Relaxed point defects in LaInN2 (Pnma)

Each is one defect in a periodic cell, named by the atoms that it adds and removes. Nearby atoms may have rearranged, and its site needn't be the most stable one. Unless it was free, the lattice is the bulk crystal's, which may come from another functional.

One interstitial Cu atom (CuIn16La16N32), relaxed in r2SCAN with the lattice free:
65
Lattice="6.032 6.994 -0.0006 -6.1286 7.0763 -0.1659 -18.0797 -0.0159 11.6332" pbc="T T T"
N -4.532 6.155 0.047
N 1.505 9.648 0.067
N 1.574 2.621 0.16
N 1.513 6.106 0.151
In -3.772 7.934 1.109
In -3.779 11.456 1.09
In -3.736 4.408 1.154
In 2.246 7.896 1.16
La -0.704 2.666 1.542
La -6.774 6.165 1.536
La -0.775 9.638 1.59
La -0.733 6.143 1.653
N -8.506 7.905 2.58
N -2.311 4.388 2.824
N -2.356 7.88 2.805
N -5.403 8.027 2.776
N -2.365 11.356 2.751
N -5.395 11.489 2.769
N -5.357 0.942 2.904
N -5.344 4.462 2.898
La -9.893 6.222 3.988
La -3.836 9.684 4.02
La -9.976 9.787 3.969
La -3.701 6.154 4.084
In -7.118 8.235 4.094
In -6.881 4.425 4.436
In -6.841 11.469 4.391
In -6.773 0.912 4.549
N -7.69 6.236 5.408
N -13.594 6.222 5.484
N -7.702 9.761 5.458
N -7.467 2.684 5.627
Cu -6.043 7.005 5.768
N -10.651 4.332 5.91
N -10.652 7.87 5.887
N -10.512 11.325 5.912
N -4.396 7.773 6.129
In -11.345 6.103 6.988
In -11.374 9.616 6.979
In -11.237 2.591 7.101
In -11.096 12.851 7.276
La -14.271 4.305 7.402
La -14.354 7.87 7.383
La -8.25 4.326 7.516
La -8.385 7.855 7.452
N -12.774 2.554 8.638
N -12.761 6.073 8.632
N -12.819 9.597 8.601
N -15.849 9.73 8.619
N -12.811 13.059 8.594
N -15.807 2.628 8.713
N -9.73 6.13 8.731
N -15.74 6.187 8.791
La -17.472 7.927 9.835
La -17.44 11.448 9.78
La -11.353 7.867 9.883
La -17.414 4.35 9.995
In -20.475 6.158 10.262
In -14.436 9.63 10.28
In -14.382 2.608 10.383
In -14.332 6.113 10.376
N -19.714 7.936 11.324
N -19.72 11.437 11.303
N -19.692 4.394 11.376
N -13.599 7.904 11.386
